Relaxed structures: Cmcm TiSi2(010) on Cmcm HfGe2(010)

9 cells of TiSi2(010) on 8 of HfGe2(010), with [001] along [101]; the film is strained by +0.8% and −0.9% in the plane and +0.1% along its normal. The learned potential PET-MAD placed the film on the substrate, for up to three pairs of terminations. DFT then relaxed up to 6 Å on each side of the interface, with the rest of the substrate held and the rest of the film rigid, and the same atoms of each slab alone.

The interface (64 Ge, 32 Hf, 72 Si and 36 Ti atoms), relaxed in r2SCAN+rVV10:
204
Lattice="7.4656 7.5595 0 -7.4656 7.5595 0 0 0 40.32" pbc="T T F"
Ge 0.933 1.896 6.863
Ge -0.93 3.79 6.883
Ge 2.803 3.79 6.883
Ge -2.8 5.676 6.863
Ge 0.933 5.676 6.863
Ge 4.665 5.676 6.863
Ge -4.663 7.57 6.883
Ge -0.93 7.57 6.883
Ge 2.803 7.57 6.883
Ge 6.536 7.57 6.883
Ge -2.8 9.456 6.863
Ge 0.933 9.456 6.863
Ge 4.665 9.456 6.863
Ge -0.93 11.35 6.883
Ge 2.803 11.35 6.883
Ge 0.933 13.235 6.863
Hf -0.933 1.889 9.171
Hf -4.666 5.669 9.171
Hf -0.933 5.669 9.171
Hf 2.8 5.669 9.171
Hf -4.666 9.449 9.171
Hf -0.933 9.449 9.171
Hf 2.8 9.449 9.171
Hf -0.933 13.229 9.171
Ge -2.8 3.778 9.532
Ge 0.933 3.778 9.532
Ge -6.532 7.558 9.532
Ge -2.8 7.558 9.532
Ge 0.933 7.558 9.532
Ge 4.666 7.558 9.532
Ge -2.8 11.338 9.532
Ge 0.933 11.338 9.532
Ge -0.933 3.78 11.426
Ge 2.8 3.78 11.426
Ge -4.666 7.559 11.426
Ge -0.933 7.559 11.426
Ge 2.8 7.559 11.426
Ge 6.532 7.559 11.426
Ge -0.933 11.339 11.426
Ge 2.8 11.339 11.426
Hf 0.933 1.89 12.122
Hf -2.8 5.67 12.122
Hf 0.933 5.67 12.122
Hf 4.666 5.67 12.122
Hf -2.8 9.449 12.122
Hf 0.933 9.449 12.122
Hf 4.666 9.449 12.122
Hf 0.933 13.229 12.122
Ge -0.933 1.89 14.28
Ge -2.8 3.78 14.271
Ge 0.933 3.78 14.271
Ge -4.666 5.67 14.28
Ge -0.933 5.67 14.28
Ge 2.8 5.67 14.28
Ge -6.532 7.559 14.271
Ge -2.8 7.559 14.271
Ge 0.933 7.559 14.271
Ge 4.666 7.559 14.271
Ge -4.666 9.449 14.28
Ge -0.933 9.449 14.28
Ge 2.8 9.449 14.28
Ge -2.8 11.339 14.271
Ge 0.933 11.339 14.271
Ge -0.933 13.229 14.28
Hf 2.8 3.723 16.41
Hf -0.95 3.771 16.448
Hf -4.666 7.62 16.429
Hf -0.95 7.569 16.448
Hf 2.799 7.617 16.41
Hf 6.549 7.568 16.448
Hf -0.917 11.33 16.448
Hf 2.799 11.279 16.429
Ge 0.896 5.669 16.946
Ge 4.702 5.67 16.941
Ge -2.813 5.669 17.081
Ge 0.947 13.229 17.078
Ge 0.868 1.909 17.386
Ge 0.868 9.431 17.389
Ge 4.73 9.431 17.386
Ge -2.736 9.468 17.389
Ge 2.8 5.67 18.532
Ge -4.668 5.67 18.826
Ge -0.929 5.669 18.94
Ge -0.939 13.23 18.93
Ge 2.799 9.385 19.141
Ge -4.666 9.514 19.143
Hf -2.864 3.852 19.434
Hf -6.471 7.488 19.433
Hf -2.865 7.484 19.438
Hf 0.995 11.413 19.437
Hf 1 3.911 19.461
Hf 1.003 7.424 19.468
Hf 4.598 7.427 19.464
Hf -2.87 11.475 19.47
Ge -0.936 1.89 20.052
Ge -0.936 9.449 20.052
Si 2.796 5.67 21.019
Si -2.129 5.666 21.392
Si -4.672 8.209 21.422
Si 2.795 10.689 21.421
Si 0.247 13.232 21.386
Si 0.309 3.149 21.914
Si 0.311 8.194 21.915
Si 5.278 8.19 21.919
Si -2.19 10.704 21.92
Ti -4.673 5.669 22.053
Ti 2.791 3.135 22.224
Ti 0.314 5.67 22.245
Ti 5.271 5.669 22.248
Ti 2.797 8.204 22.224
Ti 0.299 0.633 22.326
Ti -2.178 3.145 22.327
Ti -2.177 8.185 22.326
Ti 0.297 10.715 22.324
Si 1.564 1.881 24.239
Si -3.439 4.425 24.186
Si -0.944 4.43 24.238
Si 1.553 4.409 24.191
Si 4.032 4.413 24.197
Si -5.906 6.913 24.186
Si -3.439 6.912 24.188
Si -0.944 6.908 24.238
Si 1.554 6.926 24.196
Si 4.034 6.93 24.192
Si 6.53 6.909 24.239
Si -3.444 9.443 24.235
Si 1.565 9.455 24.235
Si 4.022 9.457 24.24
Si -0.935 11.991 24.238
Si 1.56 11.986 24.188
Si -0.939 1.889 24.275
Si -0.939 9.449 24.275
Ti 0.312 3.157 26.223
Ti -2.196 5.668 26.238
Ti 2.793 5.67 26.228
Ti -4.674 8.175 26.236
Ti 0.312 8.182 26.221
Ti 5.275 8.182 26.224
Ti -2.191 10.716 26.221
Ti 2.794 10.723 26.236
Ti 0.317 13.231 26.238
Si 0.304 0.63 26.816
Si -2.184 3.15 26.816
Si 2.793 3.15 26.816
Si -4.673 5.67 26.816
Si 0.304 5.67 26.816
Si 5.281 5.67 26.816
Si -2.184 8.19 26.816
Si 2.793 8.19 26.816
Si 0.304 10.71 26.816
Si 1.55 1.888 28.401
Si -0.939 4.408 28.401
Si 4.038 4.408 28.401
Si -3.427 6.928 28.401
Si 1.55 6.928 28.401
Si 6.527 6.928 28.401
Si -0.939 9.447 28.401
Si 4.038 9.447 28.401
Si 1.55 11.967 28.401
Ti -0.938 1.887 28.969
Ti -3.426 4.407 28.969
Ti 1.551 4.407 28.969
Ti -5.915 6.927 28.969
Ti -0.938 6.927 28.969
Ti 4.039 6.927 28.969
Ti -3.426 9.447 28.969
Ti 1.551 9.447 28.969
Ti -0.938 11.966 28.969
Si 0.307 0.629 30.983
Si -2.181 3.149 30.983
Si 2.796 3.149 30.983
Si 0.308 3.15 30.969
Si -4.67 5.669 30.983
Si -2.18 5.67 30.969
Si 0.307 5.669 30.983
Si 2.796 5.67 30.969
Si 5.284 5.669 30.983
Si -4.669 8.19 30.969
Si -2.181 8.189 30.983
Si 0.308 8.19 30.969
Si 2.796 8.189 30.983
Si 5.285 8.19 30.969
Si -2.18 10.71 30.969
Si 0.307 10.709 30.983
Si 2.796 10.71 30.969
Si 0.308 13.229 30.969
Ti 1.547 1.885 32.939
Ti -0.941 4.405 32.939
Ti 4.036 4.405 32.939
Ti -3.43 6.925 32.939
Ti 1.547 6.925 32.939
Ti 6.524 6.925 32.939
Ti -0.941 9.445 32.939
Ti 4.036 9.445 32.939
Ti 1.547 11.964 32.939
Si -0.941 1.884 33.533
Si -3.429 4.404 33.533
Si 1.548 4.404 33.533
Si -5.918 6.924 33.533
Si -0.941 6.924 33.533
Si 4.036 6.924 33.533
Si -3.429 9.444 33.533
Si 1.548 9.444 33.533
Si -0.941 11.963 33.533

The strained slab of Cmcm TiSi2(010) alone (72 Si and 36 Ti atoms), relaxed in r2SCAN+rVV10:
108
Lattice="7.4656 7.5595 0 -7.4656 7.5595 0 0 0 25.6" pbc="T T F"
Si 0.302 3.15 6.971
Si -2.187 5.67 6.971
Si 2.791 5.67 6.971
Si -4.675 8.19 6.971
Si 0.302 8.19 6.971
Si 5.279 8.19 6.971
Si -2.186 10.709 6.971
Si 2.791 10.709 6.971
Si 0.302 13.229 6.971
Ti 0.302 0.63 7.453
Ti -2.187 3.15 7.453
Ti 2.791 3.15 7.453
Ti -4.675 5.67 7.453
Ti 0.302 5.67 7.453
Ti 5.279 5.67 7.453
Ti -2.187 8.19 7.452
Ti 2.791 8.19 7.452
Ti 0.302 10.71 7.453
Si -0.942 1.89 9.415
Si 1.546 1.89 9.421
Si -3.431 4.41 9.415
Si -0.942 4.41 9.421
Si 1.546 4.41 9.415
Si 4.035 4.41 9.421
Si -5.919 6.93 9.415
Si -3.431 6.93 9.421
Si -0.942 6.93 9.415
Si 1.546 6.93 9.421
Si 4.035 6.93 9.415
Si 6.523 6.93 9.421
Si -3.431 9.45 9.415
Si -0.942 9.45 9.421
Si 1.546 9.45 9.415
Si 4.035 9.45 9.421
Si -0.942 11.969 9.415
Si 1.546 11.969 9.421
Ti 0.302 3.15 11.414
Ti -2.187 5.67 11.414
Ti 2.79 5.67 11.414
Ti -4.675 8.19 11.414
Ti 0.302 8.19 11.414
Ti 5.279 8.19 11.414
Ti -2.187 10.71 11.414
Ti 2.79 10.71 11.414
Ti 0.302 13.229 11.414
Si 0.301 0.631 12.012
Si -2.187 3.15 12.012
Si 2.79 3.15 12.012
Si -4.676 5.67 12.012
Si 0.301 5.67 12.012
Si 5.278 5.67 12.012
Si -2.187 8.19 12.012
Si 2.79 8.19 12.012
Si 0.301 10.71 12.012
Si 1.547 1.888 13.597
Si -0.941 4.408 13.597
Si 4.036 4.408 13.597
Si -3.43 6.928 13.597
Si 1.547 6.928 13.597
Si 6.524 6.928 13.597
Si -0.941 9.448 13.597
Si 4.036 9.448 13.597
Si 1.547 11.968 13.597
Ti -0.941 1.887 14.166
Ti -3.429 4.407 14.166
Ti 1.548 4.407 14.166
Ti -5.917 6.927 14.166
Ti -0.941 6.927 14.166
Ti 4.037 6.927 14.166
Ti -3.429 9.447 14.166
Ti 1.548 9.447 14.166
Ti -0.941 11.967 14.166
Si 0.304 0.63 16.18
Si -2.184 3.149 16.18
Si 2.793 3.149 16.18
Si 0.305 3.151 16.165
Si -4.673 5.669 16.18
Si -2.183 5.67 16.165
Si 0.304 5.669 16.18
Si 2.794 5.67 16.165
Si 5.281 5.669 16.18
Si -4.672 8.19 16.165
Si -2.184 8.189 16.18
Si 0.305 8.19 16.165
Si 2.793 8.189 16.18
Si 5.282 8.19 16.165
Si -2.183 10.71 16.165
Si 0.304 10.709 16.18
Si 2.794 10.71 16.165
Si 0.305 13.23 16.165
Ti 1.544 1.885 18.136
Ti -0.944 4.405 18.136
Ti 4.033 4.405 18.136
Ti -3.433 6.925 18.136
Ti 1.544 6.925 18.136
Ti 6.521 6.925 18.136
Ti -0.944 9.445 18.136
Ti 4.033 9.445 18.136
Ti 1.544 11.965 18.136
Si -0.944 1.885 18.73
Si -3.432 4.404 18.73
Si 1.545 4.404 18.73
Si -5.92 6.924 18.73
Si -0.944 6.924 18.73
Si 4.034 6.924 18.73
Si -3.432 9.444 18.73
Si 1.545 9.444 18.73
Si -0.943 11.964 18.73

The interface (64 Ge, 32 Hf, 72 Si and 36 Ti atoms), relaxed in r2SCAN+rVV10:
204
Lattice="7.4656 7.5595 0 -7.4656 7.5595 0 0 0 40.32" pbc="T T F"
Ge 0.933 1.896 7.007
Ge -0.93 3.79 7.026
Ge 2.803 3.79 7.026
Ge -2.8 5.676 7.007
Ge 0.933 5.676 7.007
Ge 4.665 5.676 7.007
Ge -4.663 7.57 7.026
Ge -0.93 7.57 7.026
Ge 2.803 7.57 7.026
Ge 6.536 7.57 7.026
Ge -2.8 9.456 7.007
Ge 0.933 9.456 7.007
Ge 4.665 9.456 7.007
Ge -0.93 11.35 7.026
Ge 2.803 11.35 7.026
Ge 0.933 13.235 7.007
Hf -0.933 1.889 9.315
Hf -4.666 5.669 9.315
Hf -0.933 5.669 9.315
Hf 2.8 5.669 9.315
Hf -4.666 9.449 9.315
Hf -0.933 9.449 9.315
Hf 2.8 9.449 9.315
Hf -0.933 13.229 9.315
Ge -2.8 3.778 9.676
Ge 0.933 3.778 9.676
Ge -6.532 7.558 9.676
Ge -2.8 7.558 9.676
Ge 0.933 7.558 9.676
Ge 4.666 7.558 9.676
Ge -2.8 11.338 9.676
Ge 0.933 11.338 9.676
Ge -0.933 3.78 11.57
Ge 2.8 3.78 11.57
Ge -4.666 7.559 11.57
Ge -0.933 7.559 11.57
Ge 2.8 7.559 11.57
Ge 6.532 7.559 11.57
Ge -0.933 11.339 11.57
Ge 2.8 11.339 11.57
Hf 0.933 1.89 12.266
Hf -2.8 5.67 12.266
Hf 0.933 5.67 12.266
Hf 4.666 5.67 12.266
Hf -2.8 9.449 12.266
Hf 0.933 9.449 12.266
Hf 4.666 9.449 12.266
Hf 0.933 13.229 12.266
Ge -0.933 1.89 14.423
Ge -2.8 3.78 14.415
Ge 0.933 3.78 14.415
Ge -4.666 5.67 14.423
Ge -0.933 5.67 14.423
Ge 2.8 5.67 14.423
Ge -6.532 7.559 14.415
Ge -2.8 7.559 14.415
Ge 0.933 7.559 14.415
Ge 4.666 7.559 14.415
Ge -4.666 9.449 14.423
Ge -0.933 9.449 14.423
Ge 2.8 9.449 14.423
Ge -2.8 11.339 14.415
Ge 0.933 11.339 14.415
Ge -0.933 13.229 14.423
Hf -0.862 3.768 16.599
Hf 2.798 3.78 16.612
Hf -4.659 7.558 16.572
Hf -0.935 7.558 16.563
Hf 2.79 7.558 16.572
Hf 6.531 7.562 16.561
Hf -1.008 11.348 16.597
Hf 2.797 11.34 16.555
Ge 4.717 9.434 17.247
Ge -2.728 5.677 17.282
Ge 0.858 9.442 17.277
Ge 0.873 13.244 17.251
Ge 0.974 1.905 17.529
Ge 0.966 5.641 17.541
Ge 4.624 5.653 17.533
Ge -2.834 9.476 17.541
Ge -4.667 5.824 18.964
Ge 2.787 9.293 18.968
Hf -2.994 3.767 19.333
Hf 1.11 11.35 19.33
Hf -6.635 7.504 19.479
Hf -2.712 7.528 19.485
Hf 0.831 7.592 19.476
Hf 4.75 7.607 19.481
Ge -0.944 2.002 19.564
Ge -0.938 13.108 19.61
Hf 0.984 3.784 19.748
Ge -0.973 5.541 19.68
Ge -0.91 9.575 19.695
Hf -2.872 11.332 19.749
Ge 2.797 5.85 20.321
Ge -4.687 9.267 20.323
Ti -4.708 6.361 21.732
Ti 2.809 8.762 21.731
Si 2.783 11.341 21.724
Ti -2.045 3.777 21.927
Ti 0.142 11.35 21.919
Ti 0.369 1.329 21.985
Ti 0.359 6.212 22.001
Ti 5.196 6.233 21.992
Ti -2.264 8.912 22.007
Ti 2.783 3.781 22.152
Si -2.2 6.35 22.215
Si 0.298 8.773 22.221
Si 5.276 8.781 22.288
Si 0.288 13.902 22.293
Si 0.361 3.779 22.518
Si -2.262 11.343 22.523
Si 2.768 6.305 22.724
Si -4.671 8.818 22.726
Si -3.527 4.998 23.72
Si 1.625 10.127 23.719
Si -0.952 7.56 23.912
Si -0.961 2.494 24.005
Si -0.941 12.627 24.008
Si -5.971 7.493 24.066
Si 4.069 7.631 24.062
Si 1.508 5.018 24.197
Si -3.411 10.104 24.199
Ti 4.025 10.095 24.638
Ti 1.537 12.587 24.639
Ti 1.521 2.504 24.719
Ti -0.984 5.029 24.654
Ti 4.041 5.059 24.719
Ti -3.444 7.517 24.664
Ti 1.541 7.605 24.662
Ti 6.515 7.561 24.651
Ti -0.919 10.092 24.654
Si -2.207 3.788 26.628
Si -4.686 6.282 26.63
Si -2.204 6.294 26.63
Si 0.282 6.307 26.639
Si -2.186 8.814 26.64
Si 0.3 8.827 26.63
Si 2.783 8.84 26.629
Si 5.264 8.832 26.643
Si 0.303 11.333 26.628
Si 2.781 11.341 26.625
Si 0.298 13.849 26.643
Si 0.285 1.252 26.652
Si 0.278 3.782 26.663
Si 2.781 3.782 26.675
Si 2.775 6.316 26.664
Si 5.277 6.31 26.652
Si -4.679 8.806 26.664
Si -2.181 11.34 26.664
Ti -0.952 2.521 28.628
Ti -3.441 5.041 28.628
Ti 1.536 5.041 28.628
Ti -5.929 7.561 28.628
Ti -0.952 7.561 28.628
Ti 4.025 7.561 28.628
Ti -3.441 10.081 28.628
Ti 1.536 10.081 28.628
Ti -0.952 12.601 28.628
Si 1.537 2.521 29.242
Si -0.951 5.041 29.242
Si 4.026 5.041 29.242
Si -3.44 7.561 29.242
Si 1.537 7.561 29.242
Si 6.514 7.561 29.242
Si -0.951 10.081 29.242
Si 4.026 10.081 29.242
Si 1.537 12.601 29.242
Si 0.292 1.258 30.867
Si -2.197 3.778 30.867
Si 2.78 3.778 30.867
Si -4.685 6.298 30.867
Si 0.292 6.298 30.867
Si 5.269 6.298 30.867
Si -2.197 8.818 30.867
Si 2.78 8.818 30.867
Si 0.292 11.337 30.867
Ti 0.293 3.777 31.351
Ti -2.196 6.297 31.351
Ti 2.781 6.297 31.351
Ti -4.684 8.817 31.351
Ti 0.293 8.817 31.351
Ti 5.27 8.817 31.351
Ti -2.196 11.337 31.351
Ti 2.781 11.337 31.351
Ti 0.293 13.856 31.351
Si -0.949 2.516 33.367
Si 1.535 2.518 33.381
Si -3.438 5.036 33.367
Si -0.954 5.038 33.381
Si 1.539 5.036 33.367
Si 4.023 5.038 33.381
Si -5.927 7.556 33.367
Si -3.442 7.558 33.381
Si -0.95 7.556 33.367
Si 1.535 7.558 33.381
Si 4.027 7.555 33.367
Si 6.512 7.558 33.381
Si -3.438 10.075 33.367
Si -0.954 10.078 33.381
Si 1.539 10.075 33.367
Si 4.023 10.078 33.381
Si -0.949 12.595 33.367
Si 1.535 12.598 33.381

The strained slab of Cmcm TiSi2(010) alone (72 Si and 36 Ti atoms), relaxed in r2SCAN+rVV10:
108
Lattice="7.4656 7.5595 0 -7.4656 7.5595 0 0 0 25.6" pbc="T T F"
Si 0.267 3.759 6.726
Si 0.268 8.798 6.751
Si 0.267 13.839 6.756
Ti 0.268 1.242 7.053
Ti 2.726 3.738 7.085
Ti -2.193 3.78 7.085
Ti -4.737 6.258 7.088
Ti 0.266 6.277 7.052
Ti 5.27 6.3 7.087
Ti -2.194 8.82 7.086
Ti 2.729 8.778 7.088
Ti 0.266 11.318 7.055
Si -2.216 6.29 7.429
Si 2.749 6.268 7.434
Si -4.715 8.788 7.432
Si 5.251 8.81 7.43
Si -2.217 11.329 7.426
Si 2.75 11.308 7.43
Si -0.891 2.616 8.935
Si 1.424 4.902 8.936
Si -6.037 7.426 8.94
Si -0.895 7.652 8.938
Si 1.429 9.945 8.94
Si -0.897 12.691 8.939
Si -3.466 5.02 9.069
Si 4 7.54 9.071
Si -3.465 10.06 9.069
Ti 1.533 2.427 9.742
Ti 3.998 5.019 9.697
Ti -0.999 5.091 9.743
Ti -3.466 7.54 9.697
Ti 1.531 7.467 9.741
Ti 6.468 7.61 9.741
Ti -0.998 10.13 9.741
Ti 4 10.06 9.697
Ti 1.531 12.508 9.741
Si 0.267 1.24 11.704
Si -2.221 3.766 11.69
Si 0.267 3.76 11.697
Si 2.754 3.753 11.69
Si -4.712 6.273 11.69
Si -2.219 6.291 11.709
Si 0.267 6.279 11.704
Si 2.752 6.268 11.709
Si 5.245 6.286 11.69
Si -4.713 8.788 11.709
Si -2.221 8.806 11.69
Si 0.267 8.799 11.697
Si 2.754 8.793 11.69
Si 5.247 8.811 11.708
Si -2.219 11.33 11.708
Si 0.266 11.319 11.703
Si 2.752 11.307 11.708
Si 0.266 13.839 11.697
Ti -0.978 2.5 13.689
Ti -3.466 5.02 13.689
Ti 1.51 5.02 13.689
Ti -5.955 7.54 13.689
Ti -0.978 7.54 13.689
Ti 3.999 7.54 13.689
Ti -3.466 10.059 13.689
Ti 1.51 10.059 13.689
Ti -0.978 12.579 13.689
Si 1.512 2.5 14.303
Si -0.977 5.02 14.303
Si 4 5.02 14.303
Si -3.466 7.54 14.303
Si 1.511 7.539 14.303
Si 6.488 7.54 14.303
Si -0.977 10.059 14.303
Si 4 10.059 14.303
Si 1.512 12.579 14.303
Si 0.266 1.237 15.928
Si -2.222 3.757 15.928
Si 2.755 3.757 15.928
Si -4.711 6.276 15.928
Si 0.266 6.276 15.928
Si 5.243 6.276 15.928
Si -2.222 8.796 15.928
Si 2.754 8.796 15.928
Si 0.266 11.316 15.928
Ti 0.267 3.756 16.412
Ti -2.221 6.276 16.412
Ti 2.755 6.275 16.412
Ti -4.71 8.795 16.412
Ti 0.267 8.795 16.412
Ti 5.244 8.795 16.412
Ti -2.222 11.315 16.412
Ti 2.756 11.315 16.412
Ti 0.267 13.835 16.412
Si -0.975 2.494 18.428
Si 1.509 2.497 18.442
Si -3.464 5.014 18.428
Si -0.98 5.017 18.442
Si 1.513 5.014 18.428
Si 3.997 5.017 18.442
Si -5.952 7.534 18.428
Si -3.468 7.537 18.442
Si -0.975 7.534 18.428
Si 1.509 7.537 18.442
Si 4.002 7.534 18.428
Si 6.486 7.537 18.442
Si -3.464 10.054 18.428
Si -0.98 10.057 18.442
Si 1.513 10.054 18.428
Si 3.997 10.057 18.442
Si -0.975 12.574 18.428
Si 1.509 12.576 18.442

The interface (64 Ge, 32 Hf, 72 Si and 36 Ti atoms), relaxed in r2SCAN+rVV10:
204
Lattice="7.4656 7.5595 0 -7.4656 7.5595 0 0 0 40.32" pbc="T T F"
Ge 0.933 1.887 7.096
Ge -2.8 5.667 7.096
Ge 0.933 5.667 7.096
Ge 4.666 5.667 7.096
Ge -2.8 9.447 7.096
Ge 0.933 9.447 7.096
Ge 4.666 9.447 7.096
Ge 0.933 13.226 7.096
Hf -0.936 3.778 7.256
Hf 2.797 3.778 7.256
Hf -4.669 7.557 7.256
Hf -0.936 7.557 7.256
Hf 2.797 7.557 7.256
Hf 6.53 7.557 7.256
Hf -0.936 11.337 7.256
Hf 2.797 11.337 7.256
Ge -0.935 1.887 9.226
Ge -4.667 5.667 9.226
Ge -0.935 5.667 9.226
Ge 2.798 5.667 9.226
Ge -4.667 9.447 9.226
Ge -0.935 9.447 9.226
Ge 2.798 9.447 9.226
Ge -0.935 13.226 9.226
Hf -2.799 3.775 9.95
Hf 0.934 3.775 9.95
Hf -6.532 7.555 9.95
Hf -2.799 7.555 9.95
Hf 0.933 7.555 9.95
Hf 4.666 7.555 9.95
Hf -2.799 11.335 9.95
Hf 0.933 11.335 9.95
Ge 0.933 1.89 12.079
Ge -0.933 3.78 12.088
Ge 2.8 3.78 12.088
Ge -2.8 5.67 12.079
Ge 0.933 5.67 12.079
Ge 4.666 5.67 12.079
Ge -4.666 7.559 12.088
Ge -0.933 7.559 12.088
Ge 2.8 7.559 12.088
Ge 6.532 7.559 12.088
Ge -2.8 9.449 12.079
Ge 0.933 9.449 12.079
Ge 4.666 9.449 12.079
Ge -0.933 11.339 12.088
Ge 2.8 11.339 12.088
Ge 0.933 13.229 12.079
Hf -0.933 1.89 14.237
Hf -4.666 5.67 14.237
Hf -0.933 5.67 14.237
Hf 2.8 5.67 14.237
Hf -4.666 9.449 14.237
Hf -0.933 9.449 14.237
Hf 2.8 9.449 14.237
Hf -0.933 13.229 14.237
Ge -2.8 3.78 14.933
Ge 0.933 3.78 14.933
Ge -6.532 7.559 14.933
Ge -2.8 7.559 14.933
Ge 0.933 7.559 14.933
Ge 4.666 7.559 14.933
Ge -2.8 11.339 14.933
Ge 0.933 11.339 14.933
Ge -0.933 3.78 16.69
Ge 2.805 3.778 16.73
Ge -4.666 7.56 16.749
Ge -0.933 7.563 16.723
Ge 2.8 7.559 16.746
Ge 6.533 7.556 16.723
Ge 2.795 11.341 16.73
Ge -0.933 11.339 16.772
Hf 4.664 5.671 17.349
Hf 0.936 9.448 17.348
Hf 0.953 1.869 17.417
Hf -2.819 5.69 17.417
Hf 0.953 5.69 17.418
Hf -2.802 9.446 17.366
Hf 4.647 9.429 17.418
Hf 0.936 13.232 17.366
Ge -0.935 1.93 19.494
Ge -2.753 3.781 19.483
Ge 0.887 3.779 19.482
Ge -0.931 5.63 19.493
Ge -2.778 11.348 19.536
Ge 0.911 11.331 19.536
Ge 2.806 5.598 19.649
Ge 0.87 7.566 19.649
Ge -0.921 9.474 19.559
Ge -0.944 13.204 19.56
Ge -4.668 5.593 19.658
Ge -6.604 7.556 19.659
Ge -2.727 7.563 19.659
Ge 4.73 7.553 19.65
Ge -4.664 9.527 19.659
Ge 2.793 9.521 19.651
Ti -0.936 11.336 21.65
Ti -0.932 1.172 21.911
Ti -3.5 3.782 21.902
Ti 1.626 3.769 21.904
Ti -5.899 6.313 21.939
Ti 4.04 6.297 21.915
Ti -0.943 6.378 21.912
Ti -3.441 8.797 21.941
Ti 1.551 8.813 21.915
Si -0.937 3.775 22.329
Si -3.424 6.293 22.44
Si 1.554 6.298 22.419
Si -5.917 8.816 22.44
Si 4.037 8.813 22.419
Si -0.958 8.856 22.413
Si -3.383 11.313 22.409
Si 1.51 11.356 22.409
Si -0.917 13.814 22.413
Si -2.166 2.531 24.002
Si -4.671 5.035 24.029
Si 0.292 5.02 24.002
Si -7.158 7.554 24.033
Si -2.182 7.556 24.033
Si 2.795 7.555 24.03
Si -4.669 10.075 24.029
Si 0.291 10.091 24.009
Si -2.166 12.578 24.009
Ti 0.307 2.517 24.647
Ti -2.182 5.034 24.647
Ti 2.796 5.039 24.629
Ti 0.31 7.555 24.633
Ti 5.281 7.555 24.633
Ti -2.172 10.085 24.627
Ti 2.795 10.072 24.629
Ti 0.298 12.585 24.627
Ti -4.67 7.555 24.657
Si -0.936 1.258 26.615
Si -3.423 3.776 26.616
Si -0.937 3.775 26.621
Si 1.549 3.775 26.616
Si -5.911 6.298 26.619
Si -3.424 6.294 26.626
Si -0.938 6.293 26.615
Si 1.55 6.294 26.617
Si 4.039 6.296 26.607
Si -5.915 8.816 26.626
Si -3.429 8.812 26.619
Si -0.938 8.815 26.619
Si 1.552 8.815 26.607
Si 4.041 8.816 26.617
Si -3.426 11.335 26.619
Si -0.937 11.335 26.616
Si 1.552 11.335 26.619
Si -0.937 13.855 26.619
Ti -2.182 2.516 28.586
Ti -4.67 5.035 28.586
Ti 0.307 5.035 28.586
Ti -7.159 7.555 28.586
Ti -2.182 7.555 28.586
Ti 2.795 7.555 28.586
Ti -4.67 10.075 28.586
Ti 0.307 10.075 28.586
Ti -2.182 12.595 28.586
Si 0.308 2.516 29.201
Si -2.181 5.035 29.201
Si 2.796 5.035 29.201
Si -4.669 7.555 29.201
Si 0.308 7.555 29.201
Si 5.285 7.555 29.201
Si -2.181 10.075 29.201
Si 2.796 10.075 29.201
Si 0.308 12.595 29.201
Si -0.938 1.253 30.825
Si -3.426 3.772 30.825
Si 1.551 3.772 30.825
Si -5.915 6.292 30.825
Si -0.938 6.292 30.825
Si 4.039 6.292 30.825
Si -3.426 8.812 30.825
Si 1.551 8.812 30.825
Si -0.938 11.332 30.825
Ti -0.937 3.772 31.309
Ti -3.425 6.291 31.309
Ti 1.552 6.291 31.309
Ti -5.914 8.811 31.309
Ti -0.937 8.811 31.309
Ti 4.04 8.811 31.309
Ti -3.425 11.331 31.309
Ti 1.552 11.331 31.309
Ti -0.937 13.851 31.309
Si -2.179 2.51 33.325
Si 0.305 2.513 33.339
Si -4.668 5.03 33.325
Si -2.183 5.033 33.339
Si 0.31 5.03 33.325
Si 2.794 5.033 33.339
Si -7.156 7.55 33.325
Si -2.179 7.55 33.325
Si 2.798 7.55 33.325
Si -4.672 7.553 33.339
Si 0.305 7.553 33.339
Si 5.282 7.553 33.339
Si -4.668 10.07 33.325
Si -2.183 10.072 33.339
Si 0.31 10.07 33.325
Si 2.794 10.072 33.339
Si -2.179 12.59 33.325
Si 0.305 12.592 33.339
